Relaxed structures: Im-3m Fe(110) on I-42m Zr3GeO8(103)

8 cells of Fe(110) on 1 of Zr3GeO8(103), with [1-11] along [010]; the film is strained by +4.6% and −4.9% in the plane and +0.2% along its normal. The learned potential PET-MAD placed the film on the substrate, for up to three pairs of terminations. DFT then relaxed up to 6 Å on each side of the interface, with the rest of the substrate held and the rest of the film rigid, and the same atoms of each slab alone.

The slab of I-42m Zr3GeO8(103) alone (7 Ge, 56 O and 21 Zr atoms), relaxed in r2SCAN+rVV10:
84
Lattice="5.0088 0 0 -2.5044 9.1527 0 0 0 33.6" pbc="T T F"
O 3.21 0.07 6.897
O 3.899 3.359 6.878
Zr 2.643 1.903 7.442
O -1.34 6.215 7.931
O 1.046 0.418 8.045
Zr -0.11 7.798 8.122
Zr -0.222 4.389 8.364
O 1.072 6.036 8.49
O 1.4 3.064 8.622
O 3.745 1.914 9.158
Ge -0.022 0.636 9.408
O 1.383 8.404 9.561
O 3.51 4.461 9.914
Zr 2.479 6.26 9.937
O -1.094 7.789 9.965
O 0.949 1.229 10.74
Zr 2.432 2.815 10.774
O 1.127 4.55 10.839
O 3.434 1.032 11.602
Zr 0.058 8.338 11.569
O 1.571 7.016 11.694
O -1.031 6.244 12.045
Ge 0.015 4.836 12.201
O 3.94 3.432 12.357
O 1.519 2.648 12.695
O -1.519 8.658 12.827
Zr 0 1.296 12.913
O 1.069 5.187 13.578
Zr 2.504 6.9 13.628
O 1.069 8.613 13.679
Zr 2.504 3.352 14.343
O 3.49 5.142 14.43
O 4.023 1.999 14.562
O 1.435 1.216 14.9
Ge 0 8.956 15.059
O -1.069 7.543 15.217
O 1.519 6.76 15.555
O 0.986 3.617 15.688
Zr 0 5.407 15.774
O 3.573 0.145 16.438
Zr 0 1.859 16.489
O 3.573 3.572 16.54
Zr 2.504 7.463 17.204
O 0.986 0.101 17.29
O -0.986 6.111 17.422
O 1.435 5.327 17.761
Ge 2.504 3.915 17.919
O 1.435 2.502 18.078
O 4.023 1.719 18.416
O 0.986 7.729 18.548
Zr 2.504 0.366 18.634
O 3.573 4.257 19.299
Zr 0 5.971 19.349
O -1.435 7.684 19.4
Zr 0 2.422 20.065
O 0.986 4.212 20.151
O 1.519 1.07 20.283
O 3.94 0.286 20.621
Ge 2.504 8.026 20.78
O 1.435 6.614 20.938
O -0.969 5.777 21.278
O 3.477 2.688 21.407
Zr 2.48 4.461 21.521
O -1.356 8.292 22.094
Zr 2.479 0.915 22.206
O 1.047 2.689 22.25
Zr 0.048 6.536 22.848
O 1.015 8.331 23.12
O 1.602 5.271 23.192
O -1.009 4.433 23.58
Ge 0.05 2.997 23.697
O 3.847 1.68 23.824
O 1.428 0.842 24.031
O -1.28 6.91 24.416
Zr 2.472 8.671 24.57
O 1.14 3.283 25.027
Zr 2.643 4.905 25.209
O 1.281 6.744 25.475
Zr 2.568 1.531 25.639
O 4.13 0.406 26.049
O 3.297 3.271 26.145
Ge -0.342 7.095 26.055
O -0.893 8.723 26.299
O -1.208 5.767 26.713

The strained slab of Im-3m Fe(110) alone (48 Fe atoms), relaxed in r2SCAN+rVV10:
48
Lattice="5.0088 0 0 -2.5044 9.1527 0 0 0 24" pbc="T T F"
Fe 0.283 2.083 7
Fe 2.787 2.083 7
Fe -0.344 4.371 7
Fe 2.161 4.371 7
Fe -0.97 6.66 7
Fe 1.535 6.66 7
Fe -1.596 8.948 7
Fe 0.909 8.948 7
Fe 1.848 0.939 8.986
Fe 4.352 0.939 8.986
Fe 1.222 3.227 8.986
Fe 3.726 3.227 8.986
Fe 0.596 5.516 8.986
Fe 3.1 5.516 8.986
Fe -0.03 7.804 8.986
Fe 2.474 7.804 8.986
Fe 0.283 2.083 11.002
Fe 2.787 2.083 11.002
Fe -0.344 4.371 11.002
Fe 2.161 4.371 11.002
Fe -0.97 6.66 11.002
Fe 1.535 6.66 11.002
Fe -1.596 8.948 11.002
Fe 0.909 8.948 11.002
Fe 1.848 0.939 13.011
Fe 4.352 0.939 13.011
Fe 1.222 3.227 13.011
Fe 3.726 3.227 13.011
Fe 0.596 5.516 13.011
Fe 3.1 5.516 13.011
Fe -0.03 7.804 13.011
Fe 2.474 7.804 13.011
Fe 0.283 2.083 15.034
Fe 2.787 2.083 15.034
Fe -0.344 4.371 15.034
Fe 2.161 4.371 15.034
Fe -0.97 6.66 15.034
Fe 1.535 6.66 15.034
Fe -1.596 8.948 15.034
Fe 0.909 8.948 15.034
Fe 1.848 0.939 17.056
Fe 4.352 0.939 17.056
Fe 1.222 3.227 17.056
Fe 3.726 3.227 17.056
Fe 0.596 5.516 17.056
Fe 3.1 5.516 17.056
Fe -0.03 7.804 17.056
Fe 2.474 7.804 17.056

The interface (48 Fe, 7 Ge, 56 O and 21 Zr atoms), relaxed in r2SCAN+rVV10:
132
Lattice="5.0088 0 0 -2.5044 9.1527 0 0 0 44.8" pbc="T T F"
O 3.811 2.054 6.621
O 1.637 8.246 7.042
O 3.285 4.545 7.172
Ge 4.673 0.73 7.29
O -0.862 7.387 7.263
Zr 2.576 6.287 7.711
O 1.293 1.075 7.854
Zr 2.646 2.912 8.13
O 1.15 4.529 8.318
Zr -0.034 8.286 8.759
O 3.725 0.906 8.923
O 1.435 6.98 9.31
O -1.155 6.138 9.51
Ge 0.055 4.817 9.647
O 4 3.383 9.762
O 1.601 2.551 10.148
O -1.488 8.637 10.211
Zr 0.046 1.278 10.491
O 1.047 5.133 11.093
Zr 2.48 6.908 11.14
O 1.149 8.67 11.248
Zr 2.482 3.353 11.822
O 3.474 5.135 11.934
O 4.023 1.999 12.062
O 1.435 1.216 12.401
Ge 0 8.956 12.559
O -1.069 7.543 12.718
O 1.519 6.76 13.056
O 0.986 3.617 13.188
Zr 0 5.407 13.274
O 3.573 0.145 13.939
Zr 0 1.859 13.989
O 3.573 3.572 14.04
Zr 2.504 7.463 14.705
O 0.986 0.101 14.791
O -0.986 6.111 14.923
O 1.435 5.327 15.261
Ge 2.504 3.915 15.42
O 1.435 2.502 15.578
O 4.023 1.719 15.917
O 0.986 7.729 16.049
Zr 2.504 0.366 16.135
O 3.573 4.257 16.799
Zr 0 5.971 16.85
O -1.435 7.684 16.901
Zr 0 2.422 17.565
O 0.986 4.212 17.651
O 1.519 1.07 17.784
O 3.94 0.286 18.122
Ge 2.504 8.026 18.28
O 1.435 6.614 18.439
O -0.986 5.83 18.777
O 3.49 2.688 18.909
Zr 2.504 4.478 18.995
Zr 2.504 0.929 19.711
O -1.435 8.369 19.66
O 1.069 2.643 19.761
Zr 0 6.534 20.426
O 0.985 8.324 20.512
O 1.519 5.181 20.644
O -1.052 4.375 21.022
Ge 0.01 2.958 21.146
O 3.92 1.576 21.293
O 1.481 0.798 21.614
O -1.512 6.8 21.762
Zr 2.47 8.589 21.89
O 1.112 3.287 22.498
Zr 2.54 5.027 22.561
O 1.119 6.798 22.608
Zr 2.416 1.496 23.259
O 4.026 0.272 23.55
O 3.522 3.223 23.497
O -1.018 8.549 23.81
Ge 0.103 7.192 24.015
O -0.935 5.739 24.153
O 1.611 4.869 24.448
O 1.019 1.813 24.761
Zr 0.073 3.639 24.767
O 1.317 7.404 25.276
Zr 0.051 0.023 25.515
Zr 2.708 5.859 25.928
O -1.093 4.097 26.339
O -1.265 7.663 26.343
O 3.576 1.03 26.534
Fe -0.31 2.042 27.948
Fe 2.136 2.022 27.87
Fe 0.286 4.361 27.931
Fe -1.084 8.913 28.031
Fe 2.756 4.343 28.06
Fe 0.845 6.656 28.14
Fe 1.453 8.969 28.153
Fe -1.741 6.709 28.268
Fe 0.545 0.935 30.043
Fe 3.027 0.935 30.039
Fe 1.187 3.199 29.969
Fe 3.697 3.2 30.001
Fe -0.687 5.477 30.069
Fe 1.799 5.486 30.068
Fe -0.114 7.796 30.084
Fe 2.373 7.813 30.137
Fe -0.398 2.069 32.041
Fe 2.103 2.078 32.041
Fe 0.251 4.34 32.041
Fe 2.749 4.348 32.044
Fe -1.654 6.643 32.072
Fe 0.849 6.639 32.076
Fe -1.046 8.947 32.071
Fe 1.455 8.946 32.077
Fe 0.541 0.925 34.056
Fe 3.045 0.925 34.056
Fe 1.167 3.214 34.056
Fe 3.671 3.214 34.056
Fe -0.712 5.502 34.056
Fe 1.793 5.502 34.056
Fe -0.085 7.79 34.056
Fe 2.419 7.79 34.056
Fe -0.399 2.07 36.079
Fe 2.106 2.07 36.079
Fe 0.228 4.358 36.079
Fe 2.732 4.358 36.079
Fe -1.651 6.646 36.079
Fe 0.854 6.646 36.079
Fe -1.025 8.934 36.079
Fe 1.48 8.934 36.079
Fe 0.541 0.925 38.102
Fe 3.045 0.925 38.102
Fe 1.167 3.214 38.102
Fe 3.671 3.214 38.102
Fe -0.712 5.502 38.102
Fe 1.793 5.502 38.102
Fe -0.085 7.79 38.102
Fe 2.419 7.79 38.102

The slab of I-42m Zr3GeO8(103) alone (7 Ge, 56 O and 21 Zr atoms), relaxed in r2SCAN+rVV10:
84
Lattice="5.0088 0 0 -2.5044 9.1527 0 0 0 33.6" pbc="T T F"
O 3.811 2.054 6.871
O 1.637 8.246 7.292
O 3.285 4.545 7.422
Ge 4.673 0.73 7.54
O -0.862 7.387 7.513
Zr 2.576 6.287 7.96
O 1.293 1.075 8.104
Zr 2.646 2.912 8.38
O 1.15 4.529 8.568
Zr -0.034 8.286 9.009
O 3.725 0.906 9.173
O 1.435 6.98 9.56
O -1.155 6.138 9.76
Ge 0.055 4.817 9.897
O 4 3.383 10.012
O 1.601 2.551 10.398
O -1.488 8.637 10.461
Zr 0.046 1.278 10.741
O 1.047 5.133 11.343
Zr 2.48 6.908 11.39
O 1.149 8.67 11.498
Zr 2.482 3.353 12.072
O 3.474 5.135 12.184
O 4.023 1.999 12.312
O 1.435 1.216 12.651
Ge 0 8.956 12.809
O -1.069 7.543 12.968
O 1.519 6.76 13.306
O 0.986 3.617 13.438
Zr 0 5.407 13.524
O 3.573 0.145 14.189
Zr 0 1.859 14.239
O 3.573 3.572 14.29
O 0.986 0.101 15.041
Zr 2.504 7.463 14.955
O -0.986 6.111 15.173
O 1.435 5.327 15.511
Ge 2.504 3.915 15.67
O 1.435 2.502 15.828
O 4.023 1.719 16.166
O 0.986 7.729 16.299
Zr 2.504 0.366 16.385
O 3.573 4.257 17.049
Zr 0 5.971 17.1
O -1.435 7.684 17.151
Zr 0 2.422 17.815
O 0.986 4.212 17.901
O 1.519 1.07 18.034
O 3.94 0.286 18.372
Ge 2.504 8.026 18.53
O 1.435 6.614 18.689
O -0.986 5.83 19.027
O 3.49 2.688 19.159
Zr 2.504 4.478 19.245
O -1.435 8.369 19.91
Zr 2.504 0.929 19.961
O 1.069 2.643 20.011
Zr 0 6.534 20.676
O 0.985 8.324 20.762
O 1.519 5.181 20.894
O -1.068 4.395 21.266
Ge 0.018 2.991 21.397
O 3.98 1.582 21.543
O 1.567 0.813 21.895
O -1.575 6.8 21.986
Zr 2.559 8.643 22.03
O 1.13 3.278 22.756
Zr 2.429 5.013 22.824
O 0.945 6.604 22.851
O 3.912 0.043 23.629
Zr 2.48 1.571 23.656
O 3.509 3.365 23.679
O -1.125 8.572 24.03
Ge -0.03 7.185 24.188
O -1.272 5.909 24.437
O 1.395 4.766 24.972
O 1.07 1.79 25.093
Zr -0.227 3.444 25.231
Zr 4.895 0.034 25.474
O 1.043 7.411 25.542
O 3.665 1.62 25.661
Zr 2.636 5.922 26.165
O -1.114 4.466 26.709
O -1.812 7.755 26.692
